Relaxed structures from a DFT study of interstitial Li at the In core of the Lomer edge dislocation in InP (F-43m)

They can include metastable forms and reference structures, such as a clean host or a free molecule. Learned potentials proposed many of the starting structures, and made any amorphous part.

The defect in the perfect supercell (In288LiP288), relaxed in r2SCAN:
577
Lattice="21.7031 -20.4618 0 21.7031 20.4618 0 0 0 16.707" pbc="T T T"
P 21.701 -17.905 0
In 24.111 -17.054 0.001
P 16.879 -14.49 0
P 24.109 -14.496 0.001
In 19.29 -13.639 0.001
In 26.518 -13.647 0.005
P 12.058 -11.081 0
P 19.289 -11.082 0.001
P 26.505 -11.088 0.006
In 14.469 -10.229 0
In 21.699 -10.23 0.001
In 28.901 -10.223 0.035
P 14.469 -7.672 0
P 21.703 -7.673 0
In 9.646 -6.82 0
In 16.88 -6.82 0
In 24.112 -6.82 0.002
In 31.357 -6.826 0.001
P 9.646 -4.262 0
P 16.88 -4.262 0
P 24.114 -4.263 0
P 38.581 -4.269 0.001
In 4.824 -3.41 0
In 12.057 -3.411 0
In 19.291 -3.412 0
In 26.523 -3.408 0.001
In 33.741 -3.378 0.033
P 4.823 -0.852 0
P 12.057 -0.852 0
P 19.293 -0.854 0
P 26.527 -0.852 0
P 40.993 -0.854 -0.001
P 33.757 -0.831 0.005
In 0 -0.001 0.001
In 7.235 -0.001 0.001
In 14.469 -0.003 0.001
In 21.704 -0.002 0
In 28.936 0.002 0.002
In 36.174 0.01 0.004
P 7.235 2.559 0
P 14.469 2.558 0.001
P 21.706 2.556 0
P 28.939 2.558 0
P 36.172 2.564 0.001
In 9.648 3.408 0.002
In 24.117 3.409 0
In 31.348 3.415 0.001
In 38.584 3.415 0.001
P 9.65 5.972 0.003
P 24.117 5.967 0
P 31.349 5.971 0
In 19.298 6.816 0.001
In 26.529 6.821 -0.001
In 33.761 6.824 0
P 26.528 9.378 -0.001
In 28.94 10.232 -0.001
P 21.704 12.788 0.001
P 28.938 12.79 0
In 24.118 13.642 0.001
P 24.115 16.199 0
In 19.294 17.051 0.001
In 14.554 10.17 0.148
In 20.496 -17.051 2.089
P 20.495 -14.494 2.089
P 27.73 -14.496 2.09
In 15.674 -13.638 2.089
In 22.905 -13.642 2.09
P 15.674 -11.081 2.089
P 22.901 -11.084 2.091
P 30.149 -11.086 2.089
In 10.852 -10.229 2.088
In 18.084 -10.229 2.089
In 25.307 -10.23 2.097
In 32.556 -10.225 2.082
P 10.851 -7.672 2.088
P 18.086 -7.672 2.089
P 25.323 -7.673 2.088
P 32.553 -7.672 2.093
In 13.263 -6.82 2.088
In 20.497 -6.821 2.089
In 27.732 -6.817 2.091
In 34.962 -6.825 2.08
P 6.028 -4.263 2.088
P 13.263 -4.262 2.088
P 20.498 -4.264 2.088
P 27.731 -4.262 2.09
P 34.97 -4.268 2.087
In 8.44 -3.411 2.088
In 15.674 -3.411 2.089
In 22.908 -3.411 2.089
In 30.14 -3.411 2.09
In 37.38 -3.404 2.089
P 1.206 -0.852 2.089
P 8.44 -0.853 2.089
P 15.675 -0.852 2.089
P 22.91 -0.853 2.088
P 30.144 -0.854 2.088
P 37.378 -0.85 2.089
In 3.618 -0.001 2.088
In 10.851 -0.004 2.089
In 18.087 -0.002 2.087
In 25.32 0 2.089
In 32.55 0.013 2.096
In 39.791 0.003 2.088
P 3.616 2.557 2.089
P 10.85 2.557 2.09
P 18.087 2.558 2.085
P 25.322 2.557 2.088
P 32.553 2.566 2.091
P 39.788 2.559 2.088
In 6.027 3.407 2.089
In 13.26 3.407 2.087
In 20.5 3.406 2.088
In 27.733 3.411 2.089
In 34.966 3.416 2.09
P 13.258 5.972 2.086
P 20.501 5.966 2.087
P 27.733 5.968 2.088
P 34.966 5.972 2.089
In 8.435 6.816 2.091
In 15.683 6.772 2.1
In 22.914 6.82 2.088
In 30.144 6.823 2.088
P 22.91 9.378 2.086
P 30.144 9.38 2.087
In 18.134 10.24 2.099
In 25.323 10.231 2.087
P 18.08 12.792 2.084
P 25.321 12.788 2.089
In 20.499 13.645 2.087
In 27.733 13.642 2.088
P 20.498 16.2 2.089
In 22.912 17.053 2.088
P 15.732 9.337 2.179
P 21.703 -17.903 4.177
In 24.114 -17.052 4.177
P 16.879 -14.492 4.177
P 24.113 -14.494 4.177
In 19.29 -13.64 4.178
In 26.523 -13.642 4.178
P 12.057 -11.081 4.177
P 19.289 -11.083 4.178
P 26.527 -11.084 4.176
In 14.468 -10.229 4.177
In 21.698 -10.23 4.18
In 28.937 -10.23 4.179
P 14.468 -7.672 4.177
P 21.704 -7.673 4.177
P 28.937 -7.674 4.179
In 9.646 -6.82 4.177
In 16.88 -6.82 4.178
In 24.114 -6.82 4.177
In 31.344 -6.817 4.183
P 9.646 -4.262 4.177
P 16.88 -4.262 4.177
P 24.115 -4.263 4.177
P 31.35 -4.262 4.177
P 38.585 -4.261 4.175
In 4.824 -3.41 4.177
In 12.057 -3.412 4.177
In 19.292 -3.412 4.176
In 26.524 -3.409 4.18
In 33.76 -3.41 4.177
P 4.822 -0.853 4.177
P 12.057 -0.853 4.177
P 19.293 -0.855 4.174
P 26.526 -0.853 4.178
P 33.762 -0.853 4.176
P 40.995 -0.851 4.176
In 0.001 0.002 4.177
In 7.234 -0.002 4.177
In 14.468 -0.002 4.176
In 21.704 -0.002 4.176
In 28.937 0 4.177
In 36.172 0.004 4.177
P 7.233 2.557 4.177
P 14.468 2.559 4.176
P 21.705 2.556 4.176
P 28.938 2.557 4.177
P 36.172 2.56 4.177
In 9.644 3.406 4.178
In 16.885 3.393 4.18
In 24.117 3.409 4.176
In 31.348 3.415 4.18
In 38.583 3.413 4.177
P 9.645 5.966 4.177
P 16.891 5.952 4.188
P 24.117 5.967 4.176
P 31.349 5.971 4.178
In 12.054 6.817 4.18
In 19.302 6.814 4.178
In 26.529 6.821 4.176
In 33.76 6.824 4.178
P 12.054 9.377 4.173
P 19.311 9.373 4.187
P 26.529 9.378 4.174
In 14.456 10.24 4.209
In 21.721 10.232 4.181
In 28.94 10.233 4.175
P 14.469 12.793 4.171
P 21.703 12.789 4.175
P 28.937 12.79 4.177
In 16.883 13.646 4.178
In 24.117 13.643 4.177
P 24.115 16.2 4.177
In 19.295 17.055 4.177
In 20.498 -17.05 6.265
P 20.497 -14.493 6.265
P 27.73 -14.496 6.265
In 15.673 -13.639 6.265
In 22.907 -13.641 6.265
P 15.672 -11.082 6.265
P 22.91 -11.083 6.265
P 30.142 -11.087 6.266
In 10.851 -10.229 6.265
In 18.082 -10.23 6.265
In 25.321 -10.231 6.266
In 32.547 -10.23 6.266
P 10.851 -7.672 6.265
P 18.086 -7.672 6.266
P 25.32 -7.674 6.266
P 32.556 -7.674 6.266
In 13.263 -6.82 6.265
In 20.497 -6.82 6.266
In 27.728 -6.82 6.267
In 34.964 -6.814 6.264
P 6.029 -4.262 6.265
P 13.262 -4.262 6.265
P 20.497 -4.262 6.265
P 27.733 -4.263 6.267
P 34.969 -4.26 6.264
In 8.441 -3.411 6.265
In 15.673 -3.411 6.265
In 22.908 -3.411 6.265
In 30.141 -3.407 6.266
In 37.381 -3.405 6.264
P 1.206 -0.852 6.265
P 8.44 -0.853 6.266
P 15.674 -0.852 6.266
P 22.909 -0.853 6.265
P 30.144 -0.852 6.266
P 37.379 -0.85 6.264
In 3.618 0 6.265
In 10.851 -0.003 6.266
In 18.088 -0.011 6.265
In 25.32 0 6.266
In 32.555 0 6.265
In 39.791 0.004 6.264
P 18.093 2.546 6.265
P 3.616 2.557 6.265
P 10.851 2.556 6.266
P 25.321 2.558 6.265
P 32.555 2.557 6.265
P 39.789 2.56 6.265
In 6.027 3.408 6.265
In 13.262 3.404 6.266
In 20.502 3.404 6.265
In 27.732 3.41 6.265
In 34.966 3.413 6.265
P 13.262 5.965 6.266
P 20.505 5.963 6.265
P 27.733 5.968 6.265
P 34.965 5.97 6.265
In 8.437 6.816 6.266
In 15.674 6.81 6.265
In 22.916 6.818 6.265
In 30.143 6.824 6.265
P 15.686 9.37 6.265
P 22.922 9.376 6.266
P 30.143 9.381 6.265
In 18.096 10.236 6.265
In 25.332 10.232 6.265
P 18.088 12.791 6.264
P 25.32 12.789 6.266
In 20.503 13.644 6.265
In 27.732 13.642 6.265
P 20.498 16.2 6.264
In 22.911 17.053 6.265
In 31.344 -6.817 8.348
In 16.885 3.394 8.35
P 16.891 5.953 8.343
P 19.31 9.373 8.343
In 14.457 10.24 8.321
In 16.884 13.646 8.35
P 21.703 -17.903 8.353
In 24.114 -17.052 8.353
P 16.879 -14.492 8.353
P 24.113 -14.494 8.354
In 19.29 -13.64 8.353
In 26.523 -13.642 8.352
P 12.057 -11.082 8.353
P 19.289 -11.083 8.353
P 26.528 -11.084 8.355
In 14.468 -10.229 8.354
In 21.698 -10.23 8.351
In 28.937 -10.23 8.354
P 14.468 -7.672 8.354
P 21.704 -7.673 8.354
P 28.938 -7.674 8.356
In 9.646 -6.82 8.354
In 16.88 -6.82 8.354
In 24.114 -6.82 8.354
P 9.646 -4.262 8.354
P 16.88 -4.262 8.354
P 24.115 -4.263 8.354
P 31.35 -4.262 8.354
P 38.585 -4.261 8.352
In 4.824 -3.41 8.354
In 12.057 -3.412 8.354
In 19.291 -3.412 8.355
In 26.524 -3.409 8.354
In 33.76 -3.41 8.352
P 4.822 -0.853 8.354
P 12.057 -0.853 8.354
P 19.293 -0.854 8.356
P 26.526 -0.853 8.354
P 33.762 -0.854 8.354
P 40.995 -0.851 8.353
In 0.001 0.002 8.353
In 7.234 -0.002 8.354
In 14.468 -0.002 8.354
In 21.704 -0.002 8.354
In 28.937 0 8.354
In 36.172 0.004 8.352
P 7.233 2.557 8.354
P 14.468 2.559 8.356
P 21.705 2.556 8.355
P 28.938 2.557 8.354
P 36.172 2.56 8.353
In 9.643 3.406 8.353
In 24.117 3.409 8.354
In 31.348 3.415 8.35
In 38.583 3.413 8.353
P 9.645 5.966 8.354
P 24.117 5.967 8.355
P 31.348 5.971 8.352
In 12.055 6.816 8.352
In 19.301 6.814 8.353
In 26.529 6.821 8.354
In 33.76 6.823 8.353
P 12.054 9.376 8.358
P 26.529 9.378 8.356
In 21.72 10.232 8.35
In 28.94 10.233 8.354
P 14.47 12.793 8.358
P 21.702 12.789 8.355
P 28.937 12.79 8.353
In 24.116 13.643 8.355
P 24.115 16.2 8.354
In 19.295 17.055 8.352
In 20.497 -17.051 10.441
P 20.495 -14.494 10.441
P 27.73 -14.496 10.441
In 15.674 -13.638 10.441
In 22.905 -13.642 10.441
P 15.674 -11.081 10.442
P 22.901 -11.084 10.439
P 30.15 -11.086 10.444
In 10.852 -10.229 10.442
In 18.084 -10.229 10.441
In 25.307 -10.23 10.434
P 10.851 -7.672 10.442
P 18.086 -7.672 10.442
P 25.322 -7.673 10.443
P 32.554 -7.672 10.439
In 13.263 -6.82 10.442
In 20.496 -6.821 10.442
In 27.732 -6.817 10.443
In 34.962 -6.825 10.449
P 6.028 -4.263 10.442
P 13.263 -4.262 10.442
P 20.498 -4.264 10.443
P 27.731 -4.262 10.444
P 34.971 -4.268 10.442
In 8.44 -3.411 10.442
In 15.674 -3.411 10.442
In 22.908 -3.41 10.442
In 30.14 -3.411 10.442
In 37.38 -3.404 10.438
P 1.206 -0.852 10.441
P 8.44 -0.853 10.442
P 15.675 -0.852 10.442
P 22.91 -0.853 10.442
P 30.144 -0.854 10.443
P 37.378 -0.85 10.44
In 3.618 -0.001 10.442
In 10.851 -0.004 10.442
In 18.087 -0.002 10.444
In 25.32 0 10.442
In 32.55 0.013 10.434
In 39.791 0.003 10.441
P 3.616 2.557 10.442
P 10.851 2.557 10.441
P 18.087 2.558 10.445
P 25.322 2.557 10.442
P 32.554 2.566 10.439
P 39.788 2.559 10.441
In 6.027 3.407 10.442
In 13.26 3.407 10.445
In 20.5 3.406 10.443
In 27.733 3.411 10.441
In 34.966 3.416 10.44
P 13.258 5.972 10.446
P 20.501 5.966 10.443
P 27.733 5.968 10.442
P 34.966 5.972 10.441
In 8.435 6.816 10.44
In 15.683 6.772 10.432
In 22.914 6.82 10.443
In 30.144 6.823 10.441
P 15.732 9.338 10.353
P 22.909 9.378 10.445
P 30.144 9.38 10.442
In 10.854 10.236 10.45
In 18.135 10.24 10.431
In 25.323 10.231 10.444
P 18.081 12.792 10.444
P 25.321 12.788 10.442
In 20.499 13.645 10.444
In 27.733 13.642 10.442
P 20.498 16.201 10.44
In 22.912 17.053 10.442
In 14.555 10.17 12.385
P 21.7 -17.906 12.53
In 24.111 -17.054 12.529
P 16.879 -14.49 12.53
P 24.109 -14.496 12.53
In 19.291 -13.639 12.53
In 26.518 -13.647 12.526
P 12.058 -11.081 12.53
P 19.289 -11.082 12.53
P 26.504 -11.088 12.525
In 14.469 -10.229 12.53
In 21.699 -10.23 12.53
In 28.9 -10.223 12.498
P 14.469 -7.672 12.53
P 21.703 -7.673 12.531
P 28.943 -7.67 12.536
In 9.646 -6.82 12.53
In 16.88 -6.82 12.531
In 24.112 -6.819 12.53
In 31.358 -6.826 12.531
P 9.646 -4.262 12.531
P 16.88 -4.262 12.531
P 24.114 -4.263 12.531
P 31.348 -4.269 12.534
P 38.581 -4.268 12.526
In 4.824 -3.41 12.53
In 12.057 -3.411 12.53
In 19.291 -3.412 12.53
In 26.523 -3.408 12.532
In 33.741 -3.378 12.497
P 4.823 -0.852 12.53
P 12.057 -0.852 12.531
P 19.293 -0.853 12.531
P 26.527 -0.852 12.531
P 40.993 -0.854 12.53
P 33.757 -0.83 12.524
In 0 -0.001 12.529
In 7.235 -0.001 12.53
In 14.469 -0.003 12.53
In 21.704 -0.002 12.531
In 28.936 0.002 12.53
In 36.175 0.01 12.526
P 7.235 2.559 12.53
P 14.469 2.558 12.531
P 21.706 2.557 12.53
P 28.939 2.558 12.53
P 36.172 2.564 12.529
In 9.648 3.408 12.529
In 16.881 3.407 12.534
In 24.117 3.409 12.53
In 31.348 3.415 12.53
In 38.584 3.415 12.529
P 9.65 5.972 12.528
P 16.882 5.971 12.538
P 24.117 5.967 12.531
P 31.349 5.971 12.53
In 12.061 6.826 12.539
In 19.298 6.817 12.53
In 26.529 6.821 12.53
In 33.761 6.824 12.53
P 19.29 9.376 12.537
P 26.528 9.378 12.531
In 21.707 10.232 12.535
In 28.939 10.232 12.53
P 21.704 12.788 12.53
P 28.938 12.79 12.53
In 16.877 13.636 12.537
In 24.118 13.642 12.53
P 24.115 16.199 12.53
In 19.295 17.051 12.528
P 12.076 9.406 12.564
P 14.45 12.762 12.563
In 20.5 -17.047 14.619
P 20.496 -14.491 14.619
P 27.713 -14.507 14.619
In 15.674 -13.638 14.619
In 22.906 -13.641 14.619
P 15.674 -11.081 14.619
P 22.904 -11.084 14.619
P 30.03 -11.124 14.62
In 32.378 -10.293 14.618
In 10.852 -10.229 14.619
In 18.084 -10.229 14.619
In 25.31 -10.228 14.619
P 10.852 -7.672 14.619
P 18.086 -7.672 14.619
P 25.319 -7.672 14.619
P 32.594 -7.701 14.62
In 13.263 -6.82 14.619
In 20.497 -6.82 14.619
In 27.726 -6.818 14.62
In 34.967 -6.636 14.617
P 6.029 -4.262 14.619
P 13.263 -4.262 14.619
P 20.497 -4.263 14.619
P 27.732 -4.262 14.62
P 34.966 -4.144 14.618
In 8.44 -3.411 14.619
In 15.674 -3.411 14.619
In 22.908 -3.41 14.619
In 30.139 -3.405 14.619
In 37.416 -3.378 14.618
P 1.203 -0.854 14.618
P 8.439 -0.852 14.619
P 15.675 -0.852 14.619
P 22.91 -0.853 14.619
P 30.143 -0.851 14.619
P 37.384 -0.831 14.618
In 3.615 -0.005 14.619
In 10.851 -0.003 14.619
In 18.087 -0.004 14.619
In 25.32 0.001 14.619
In 32.55 0.01 14.618
In 39.799 0.012 14.618
P 3.61 2.552 14.619
P 10.851 2.558 14.619
P 18.089 2.556 14.619
P 25.322 2.558 14.619
P 32.554 2.564 14.619
P 39.791 2.566 14.618
In 6.02 3.397 14.619
In 13.263 3.401 14.62
In 20.501 3.407 14.619
In 27.733 3.411 14.619
In 34.966 3.416 14.619
P 13.263 5.964 14.62
P 20.5 5.967 14.619
P 27.734 5.968 14.618
P 34.966 5.972 14.619
In 8.423 6.773 14.619
In 15.666 6.826 14.62
In 22.914 6.818 14.619
In 30.144 6.823 14.618
P 15.637 9.405 14.621
P 22.912 9.376 14.619
P 30.144 9.38 14.618
In 18.078 10.237 14.619
In 25.325 10.232 14.619
Li 13.256 11.084 14.619
P 18.09 12.79 14.618
P 25.32 12.789 14.619
In 20.507 13.644 14.619
In 27.733 13.642 14.618
P 20.496 16.199 14.618
In 22.911 17.051 14.619
P 28.943 -7.67 16.705
P 31.348 -4.269 16.704
In 16.881 3.407 16.703
P 16.882 5.971 16.701
In 12.06 6.827 16.7
P 12.075 9.406 16.675
P 19.289 9.376 16.7
In 21.707 10.231 16.703
P 14.449 12.762 16.674
In 16.875 13.636 16.697
